Relaxed surfaces of KTl4In5Se10 (I4/mcm)

Miller indices refer to the conventional cell with roughly a = 8.1 Å, c = 34.4 Å. A slab's termination, or an adsorbate's site, needn't be the most stable one. Unless it was free, the lattice is the bulk crystal's, which may come from another functional.

A (100) slab (30 In, 6 K, 60 Se and 24 Tl atoms), relaxed in r2SCAN+rVV10:
120
Lattice="8.0532 0 0 0 34.3702 0 0 0 26.4075" pbc="T T F"
Se 2.59 0 7.813
Se 5.424 3.442 7.811
Se 2.575 6.876 7.806
Se 5.478 10.309 7.806
Se 2.629 13.743 7.811
Se 5.463 17.185 7.813
Se 2.629 20.627 7.811
Se 5.478 24.062 7.806
Se 2.575 27.494 7.806
Se 5.424 30.928 7.811
In 4.016 1.719 9.124
In 3.995 5.158 9.128
In 4.027 8.593 9.1
In 4.058 12.027 9.128
In 4.037 15.466 9.124
In 4.037 18.904 9.124
In 4.058 22.343 9.128
In 4.027 25.778 9.1
In 3.995 29.212 9.128
In 4.016 32.652 9.124
K 0 8.593 9.173
K 0 25.778 9.173
Tl 8.046 1.705 9.272
Tl 8.037 5.09 9.334
Tl 0.016 12.095 9.334
Tl 0.007 15.48 9.272
Tl 0.007 18.891 9.272
Tl 0.016 22.275 9.334
Tl 8.037 29.28 9.334
Tl 8.046 32.665 9.272
Se 5.434 6.866 10.534
Se 2.619 10.32 10.534
Se 2.619 24.051 10.534
Se 5.434 27.505 10.534
Se 5.436 0 10.561
Se 2.598 3.425 10.575
Se 5.455 13.76 10.575
Se 2.617 17.185 10.561
Se 5.455 20.61 10.575
Se 2.598 30.945 10.575
Se 1.379 0 11.786
Se 6.665 3.43 11.795
Se 1.394 6.865 11.808
Se 6.659 10.32 11.808
Se 1.388 13.755 11.795
Se 6.674 17.185 11.786
Se 1.388 20.615 11.795
Se 6.659 24.05 11.808
Se 1.394 27.505 11.808
Se 6.665 30.94 11.795
In 0 1.717 13.204
Tl 4.027 1.704 13.204
Tl 4.027 5.107 13.204
In 0 5.16 13.204
In 0 8.593 13.204
K 4.027 8.593 13.204
In 0 12.025 13.204
Tl 4.027 12.078 13.204
In 0 15.468 13.204
Tl 4.027 15.481 13.204
In 0 18.902 13.204
Tl 4.027 18.889 13.204
In 0 22.345 13.204
Tl 4.027 22.292 13.204
In 0 25.778 13.204
K 4.027 25.778 13.204
In 0 29.21 13.204
Tl 4.027 29.263 13.204
In 0 32.653 13.204
Tl 4.027 32.666 13.204
Se 6.674 0 14.622
Se 1.388 3.43 14.613
Se 6.659 6.865 14.599
Se 1.394 10.32 14.599
Se 6.665 13.755 14.613
Se 1.379 17.185 14.622
Se 6.665 20.615 14.613
Se 1.394 24.05 14.599
Se 6.659 27.505 14.599
Se 1.388 30.94 14.613
Se 2.617 0 15.846
Se 5.455 3.425 15.833
Se 2.598 13.76 15.833
Se 5.436 17.185 15.846
Se 2.598 20.61 15.833
Se 5.455 30.945 15.833
Se 2.619 6.866 15.873
Se 5.434 10.32 15.873
Se 5.434 24.051 15.873
Se 2.619 27.505 15.873
Tl 0.007 1.705 17.135
Tl 0.016 5.09 17.074
Tl 8.037 12.095 17.074
Tl 8.046 15.48 17.135
Tl 8.046 18.891 17.135
Tl 8.037 22.275 17.074
Tl 0.016 29.28 17.074
Tl 0.007 32.665 17.135
K 0 8.593 17.235
K 0 25.778 17.235
In 4.037 1.719 17.284
In 4.058 5.158 17.28
In 4.027 8.593 17.307
In 3.995 12.027 17.28
In 4.016 15.466 17.284
In 4.016 18.904 17.284
In 3.995 22.343 17.28
In 4.027 25.778 17.307
In 4.058 29.212 17.28
In 4.037 32.652 17.284
Se 5.463 0 18.594
Se 2.629 3.442 18.597
Se 5.478 6.876 18.602
Se 2.575 10.309 18.602
Se 5.424 13.743 18.597
Se 2.59 17.185 18.594
Se 5.424 20.627 18.597
Se 2.575 24.062 18.602
Se 5.478 27.494 18.602
Se 2.629 30.928 18.597

A (101) slab (20 In, 4 K, 40 Se and 16 Tl atoms), relaxed in r2SCAN+rVV10 with the first 42 atoms held:
80
Lattice="8.0532 0 0 -4.0266 17.6505 0 0 0 32.3934" pbc="T T F"
Se 2.629 9.721 12.069
Se 1.397 6.092 12.484
Tl 4.027 0.743 12.666
In 0 0.756 12.669
Se -2.63 13.068 12.852
Se -1.397 9.44 13.268
Tl 4.027 4.053 13.441
In 0 4.107 13.454
Se 2.629 16.413 13.637
Se 1.396 12.787 14.053
In 0 7.447 14.236
K 4.027 7.447 14.236
Se 1.396 2.108 14.42
Se -1.397 16.132 14.836
In 0 10.788 15.019
Tl 4.027 10.842 15.032
Se 6.656 5.455 15.204
Se 5.423 1.827 15.621
In 0 14.139 15.804
Tl 4.027 14.152 15.807
Se 1.397 8.803 15.989
Se 2.629 5.173 16.404
In 0 17.488 16.589
Tl 4.027 17.475 16.586
Se -1.396 12.15 16.772
Se 5.424 8.522 17.189
Tl 0 3.135 17.362
In 4.027 3.188 17.374
Se 1.397 15.495 17.557
Se 2.63 11.868 17.974
K 0 6.529 18.157
In 4.027 6.529 18.157
Se 2.63 1.189 18.34
Se -2.629 15.213 18.757
In 4.027 9.869 18.94
Tl 0 9.923 18.952
Se 5.424 4.536 19.125
Se 6.657 0.908 19.541
Tl 0 13.233 19.728
In 4.027 13.221 19.725
Se 2.629 7.884 19.909
Se 1.397 4.255 20.325
Se 5.384 3.749 7.802
Se 2.548 7.138 8.532
Tl -0.043 0.95 8.796
In 4.565 1.899 9.341
In 3.876 5.144 9.437
Se 5.48 10.385 9.388
Tl -0.161 4.789 9.539
Se 1.414 17.262 9.619
Se 2.677 13.724 10.097
In 4.028 8.418 10.245
K -0.004 8.327 10.335
Se 2.585 3.077 10.492
Se -2.575 17.058 10.964
In 4.019 11.716 11.073
Se 5.407 6.372 11.201
Tl -0.078 11.759 11.31
Se 6.686 2.747 11.652
Tl 0.239 15.127 11.728
In 4.033 15.053 11.844
In 4.02 16.573 20.549
Se 5.394 11.229 20.741
Tl -0.239 16.499 20.665
Tl 4.105 2.217 21.083
Se -1.381 7.604 21.192
In 0.008 2.26 21.32
Se 2.575 14.568 21.429
Se 1.442 10.899 21.901
In -0.002 5.558 22.148
K 4.031 5.649 22.058
Se 1.35 0.252 22.296
Se -1.414 14.365 22.774
Tl 4.188 9.188 22.854
Se 6.6 3.591 23.005
In 0.151 8.832 22.956
In -0.538 12.077 23.053
Tl 4.069 13.026 23.597
Se 1.478 6.838 23.862
Se -1.357 10.227 24.592

A (211) slab (30 In, 6 K, 60 Se and 24 Tl atoms), relaxed in r2SCAN+rVV10 with the first 56 atoms held:
120
Lattice="18.104 0 0 -5.3735 17.1872 0 0 0 28.6004" pbc="T T F"
Tl 4.847 1.515 11.967
In 2.213 10.125 11.973
Se 14.796 10.363 12.057
Se 2.046 16.388 12.078
Se 5.629 4.879 12.225
Se 10.986 10.905 12.247
K 8.156 2.55 12.331
In 5.47 11.144 12.331
Tl 11.466 3.585 12.694
In 8.726 12.162 12.688
Se 13.947 1.241 12.796
Se 3.216 12.403 12.773
Se 12.156 6.92 12.94
Tl 14.693 4.594 13.048
Se -0.595 12.945 12.963
In 11.994 13.183 13.047
Tl -0.171 5.607 13.404
In -2.846 14.204 13.405
Se 2.366 3.281 13.512
Se 9.744 14.443 13.489
Se 0.575 8.959 13.657
Se 5.932 14.984 13.679
Tl 3.056 6.616 13.758
In 0.422 15.226 13.764
K 6.365 7.65 14.122
In 3.679 16.244 14.122
Se 8.893 5.322 14.228
Se -1.838 16.482 14.205
Se 7.102 10.999 14.374
Se 12.456 17.024 14.396
In 12.309 0.075 14.479
Tl 9.674 8.685 14.485
In 15.576 1.096 14.838
Tl 12.902 9.694 14.839
Se 10.063 1.337 14.922
Se 15.417 7.362 14.944
Se 6.25 1.877 15.112
Se 13.626 13.039 15.09
In 0.737 2.117 15.196
Tl -1.963 10.707 15.195
Tl 1.265 11.716 15.549
In 4.004 3.139 15.555
Se 16.587 3.376 15.639
Se 3.837 9.401 15.66
Se 12.777 3.918 15.829
Se 2.046 15.079 15.807
In 7.261 4.157 15.913
K 4.574 12.75 15.913
In 10.518 5.175 16.27
Tl 7.883 13.785 16.276
Se 5.007 5.416 16.355
Se 10.365 11.442 16.378
Se 1.196 5.958 16.545
Se 8.574 17.12 16.522
In 13.785 6.197 16.629
Tl 11.111 14.794 16.63
Se -0.755 4.095 7.664
Se 5.682 5.984 8.437
Se 14.648 0.714 8.734
K 5.946 9.159 8.802
Se 12.136 8.255 9.24
In 15.674 3.104 9.265
Se 3.008 2.736 9.478
Tl 9.58 10.281 9.462
In 0.765 4.107 9.705
Tl 12.839 11.241 9.744
In 12.62 1.879 9.773
Se 13.405 4.287 9.898
Se 0.56 10.378 9.961
Se 9.581 4.664 10.095
Tl -2.094 12.405 10.146
In 3.976 5.072 10.169
In 7.296 5.849 10.424
Tl 1.188 13.356 10.513
Se 1.753 6.326 10.645
Se 7.086 12.274 10.583
K 4.564 14.705 10.645
Se 10.69 0.675 10.726
Se -2.035 6.817 10.752
In 10.558 6.912 10.878
Tl 7.822 15.821 11.054
In 13.818 7.958 11.23
Se 8.275 8.233 11.204
Se -4.454 14.288 11.33
Tl 11.094 16.944 11.278
Se -0.89 2.88 11.466
Tl 1.539 0.877 11.575
Se 4.442 8.888 11.553
In -1.005 9.015 11.59
In -1.086 7.278 17.009
Se 11.547 7.429 17.016
Se -1.221 13.466 17.059
Tl -3.695 15.448 17.09
Se 2.347 1.989 17.236
Se 7.757 8.015 17.167
Tl -0.522 16.521 17.313
In 2.19 8.371 17.388
K 8.086 0.724 17.676
In 5.543 9.265 17.692
Se -0.086 9.531 17.752
Se 14.261 10.026 17.83
Se 5.359 15.654 17.796
Tl 11.476 1.557 17.899
Se 8.93 3.889 17.892
Tl 14.74 3.004 18.173
In 8.747 10.242 18.157
Se 6.497 11.575 18.383
Tl 0.182 3.949 18.528
In 11.994 11.202 18.456
Se 15.452 5.951 18.629
Se 2.6 12.108 18.612
In -2.872 12.217 18.834
In 3.393 14.523 18.78
Tl 3.572 5.257 19.011
Se 12.99 13.581 19.075
In 0.339 13.252 19.272
Se 3.834 8.161 19.366
Se 1.347 15.659 19.819
Se 10.365 10.202 20.117
Se -1.345 12.268 20.862

A (102) slab (30 In, 6 K, 60 Se and 24 Tl atoms), relaxed in r2SCAN+rVV10 with the first 44 atoms held:
120
Lattice="8.0532 0 0 0 37.957 0 0 0 26.8417" pbc="T T F"
Se 1.397 5.108 11.426
Se 6.656 24.086 11.426
Se 2.629 8.745 11.769
Se 5.424 27.723 11.769
Tl 4.027 2.915 11.942
Tl 4.027 21.894 11.942
In 0 2.965 11.965
In 0 21.944 11.965
Se 5.424 16.154 12.156
Se 2.629 35.133 12.156
Se 1.396 0.81 12.497
Se 6.657 19.788 12.497
Tl 0 14.016 12.697
In 4.027 14.004 12.691
Tl 0 32.995 12.697
In 4.027 32.983 12.691
Se 6.656 8.222 12.885
Se 1.397 27.2 12.885
Se 5.423 11.858 13.227
Se 2.63 30.836 13.227
In 0 6.072 13.421
K 4.027 6.072 13.421
In 0 25.05 13.421
K 4.027 25.05 13.421
Se 5.423 0.286 13.614
Se 2.63 19.265 13.614
Se 6.656 3.922 13.956
Se 1.397 22.901 13.956
Tl 0 17.106 14.145
Tl 0 36.085 14.145
In 4.027 17.118 14.151
In 4.027 36.097 14.151
Se 1.396 11.334 14.345
Se 6.657 30.313 14.345
Se 2.629 14.968 14.686
Se 5.424 33.947 14.686
In 0 9.179 14.877
Tl 4.027 9.229 14.9
In 0 28.157 14.877
Tl 4.027 28.207 14.9
Se 2.629 3.399 15.072
Se 5.424 22.378 15.072
Se 1.397 7.036 15.416
Se 6.656 26.015 15.416
Se 2.573 6.885 7.823
Se 5.48 25.863 7.823
Tl 0.046 3.943 8.169
Tl 8.008 22.921 8.169
Se 6.704 17.896 8.512
Se 1.349 36.874 8.512
Se 2.587 2.45 8.752
Se 5.466 21.428 8.752
In 3.42 4.762 8.942
In 4.633 23.741 8.942
Tl 4.101 15.079 9.016
Tl 3.952 34.057 9.016
Se 5.444 9.994 9.218
Se 2.609 28.972 9.218
Se 6.643 13.498 9.483
Se 1.411 32.477 9.483
In 7.565 15.77 9.643
In 0.488 34.748 9.643
K 8.03 7.687 9.744
In 4.054 7.879 9.731
K 0.024 26.665 9.744
In 3.999 26.857 9.731
Se 6.575 2.048 10.006
Se 1.478 21.026 10.006
Se 5.409 5.673 10.303
Tl 4.234 18.798 10.326
Se 2.645 24.651 10.303
Tl 3.82 37.777 10.326
In 0.041 18.914 10.466
In 8.012 37.893 10.466
Se 2.593 13.035 10.736
Se 5.461 32.013 10.736
Se 1.434 16.744 11.047
Se 6.62 35.723 11.047
In 4.037 10.891 11.214
Tl 7.877 10.991 11.222
In 4.017 29.869 11.214
Tl 0.176 29.97 11.222
Tl 7.877 1.153 15.62
In 4.037 1.253 15.627
Tl 0.176 20.131 15.62
In 4.017 20.231 15.627
Se 6.62 14.378 15.795
Se 1.434 33.357 15.795
Se 5.461 18.088 16.105
Se 2.593 37.066 16.105
In 8.012 12.208 16.376
In 0.041 31.187 16.376
Se 5.409 6.471 16.539
Tl 3.82 12.324 16.516
Se 2.645 25.45 16.539
Tl 4.234 31.303 16.516
Se 6.575 10.096 16.836
Se 1.478 29.075 16.836
In 4.054 4.265 17.111
K 8.03 4.457 17.098
In 3.999 23.244 17.111
K 0.024 23.435 17.098
In 0.488 15.353 17.199
In 7.565 34.331 17.199
Se 1.411 17.624 17.359
Se 6.643 36.603 17.359
Se 5.444 2.15 17.623
Se 2.609 21.129 17.623
Tl 3.952 16.044 17.826
Tl 4.101 35.022 17.826
In 3.42 7.382 17.899
In 4.633 26.36 17.899
Se 2.587 9.694 18.09
Se 5.466 28.673 18.09
Se 1.349 13.227 18.33
Se 6.704 32.205 18.33
Tl 0.046 8.201 18.672
Tl 8.008 27.18 18.672
Se 2.573 5.259 19.019
Se 5.48 24.238 19.019
